Relaxed structures: Im-3m W(110) on P63/mmc Os(10-11)

8 cells of W(110) on 4 of Os(10-11), with [1-13] along [2-1-1-3]; the film is strained by −0.9% and −4.0% in the plane and +2.1% along its normal. The learned potential PET-MAD placed the film on the substrate, for up to three pairs of terminations. DFT then relaxed up to 6 Å on each side of the interface, with the rest of the substrate held and the rest of the film rigid, and the same atoms of each slab alone.

The interface (Os48W48), relaxed in r2SCAN+rVV10:
96
Lattice="1.3642 4.9194 0 -9.5496 4.9194 0 0 0 38.4" pbc="T T F"
Os -8.184 4.757 7.168
Os -5.456 4.757 7.168
Os -2.728 4.757 7.168
Os 0.001 4.757 7.168
Os -4.089 2.53 7.455
Os -1.361 2.53 7.455
Os -8.182 7.45 7.455
Os -5.453 7.45 7.455
Os 0.001 0.935 9.145
Os -6.82 5.855 9.145
Os -4.092 5.855 9.145
Os -1.363 5.855 9.145
Os -5.454 3.592 9.456
Os -2.726 3.592 9.456
Os 0.003 3.592 9.456
Os -6.819 8.511 9.456
Os -1.365 2.094 11.225
Os -8.186 7.013 11.225
Os -5.457 7.013 11.225
Os -2.729 7.013 11.225
Os -6.82 4.738 11.579
Os -4.092 4.738 11.579
Os -1.363 4.738 11.579
Os -8.184 9.658 11.579
Os -5.46 3.22 13.303
Os -2.722 3.231 13.288
Os 0.009 3.227 13.307
Os -6.82 8.145 13.314
Os -1.355 0.957 13.632
Os -8.171 5.874 13.64
Os -5.463 5.871 13.642
Os -2.718 5.877 13.629
Os -4.093 4.386 15.341
Os -6.827 4.341 15.384
Os -1.349 4.398 15.353
Os -8.167 9.323 15.362
Os -2.712 2.098 15.683
Os -4.083 7.005 15.744
Os 0.013 2.101 15.776
Os -6.82 6.99 15.768
Os -5.481 5.412 17.445
Os -2.704 5.538 17.426
Os -8.16 5.478 17.517
Os -0.012 5.514 17.498
Os -3.996 3.242 17.695
Os -1.388 3.258 17.695
Os -5.453 8.024 17.801
Os -8.226 8.213 17.764
W -2.4 1.733 19.793
W 0.026 0.533 19.891
W -2.879 4.733 19.901
W -5.242 6.067 19.944
W -4.81 2.959 20.029
W -0.45 3.608 19.989
W -7.141 4.298 19.978
W -7.591 7.257 19.98
W -0.236 2.053 22.217
W -2.612 3.272 22.22
W -0.746 5.14 22.209
W -3.119 6.346 22.225
W -7.896 8.836 22.227
W -5.002 4.518 22.253
W -7.387 5.758 22.254
W -5.515 7.596 22.259
W 0.023 0.523 24.512
W -2.359 1.751 24.503
W -4.745 2.978 24.515
W -0.483 3.596 24.51
W -7.136 4.213 24.522
W -2.868 4.824 24.512
W -5.253 6.054 24.52
W -7.651 7.284 24.513
W -0.228 2.058 26.791
W -2.615 3.288 26.791
W -5.003 4.518 26.791
W -0.739 5.132 26.791
W -7.39 5.747 26.791
W -3.127 6.362 26.791
W -5.514 7.592 26.791
W -7.902 8.822 26.791
W 0.029 0.518 29.059
W -2.359 1.748 29.059
W -4.746 2.978 29.059
W -0.483 3.593 29.059
W -7.134 4.208 29.059
W -2.87 4.823 29.059
W -5.258 6.053 29.059
W -7.645 7.283 29.059
W -0.228 2.054 31.258
W -2.616 3.284 31.258
W -5.003 4.513 31.258
W -0.74 5.128 31.258
W -7.391 5.743 31.258
W -3.127 6.358 31.258
W -5.515 7.588 31.258
W -7.902 8.818 31.258

The strained slab of Im-3m W(110) alone (W48), relaxed in r2SCAN+rVV10:
48
Lattice="1.3642 4.9194 0 -9.5496 4.9194 0 0 0 25.6" pbc="T T F"
W 0.027 0.534 7.152
W -2.361 1.764 7.152
W -4.748 2.994 7.152
W -0.485 3.608 7.152
W -7.136 4.223 7.152
W -2.872 4.838 7.152
W -5.26 6.068 7.152
W -7.647 7.298 7.152
W -0.229 2.072 9.373
W -2.617 3.302 9.373
W -5.004 4.532 9.373
W -0.741 5.146 9.373
W -7.391 5.761 9.373
W -3.128 6.376 9.373
W -5.516 7.606 9.373
W -7.903 8.836 9.373
W 0.027 0.535 11.664
W -2.361 1.765 11.664
W -4.748 2.995 11.664
W -0.485 3.609 11.664
W -7.136 4.224 11.664
W -2.873 4.839 11.664
W -5.26 6.069 11.664
W -7.647 7.299 11.664
W -0.229 2.072 13.94
W -2.617 3.302 13.94
W -5.004 4.532 13.94
W -0.741 5.147 13.94
W -7.391 5.762 13.94
W -3.128 6.377 13.94
W -5.516 7.606 13.94
W -7.903 8.836 13.94
W 0.027 0.533 16.208
W -2.36 1.762 16.208
W -4.748 2.992 16.208
W -0.485 3.607 16.208
W -7.135 4.222 16.208
W -2.872 4.837 16.208
W -5.259 6.067 16.208
W -7.647 7.297 16.208
W -0.23 2.068 18.407
W -2.617 3.298 18.407
W -5.005 4.528 18.407
W -0.742 5.143 18.407
W -7.392 5.758 18.407
W -3.129 6.372 18.407
W -5.516 7.602 18.407
W -7.904 8.832 18.407
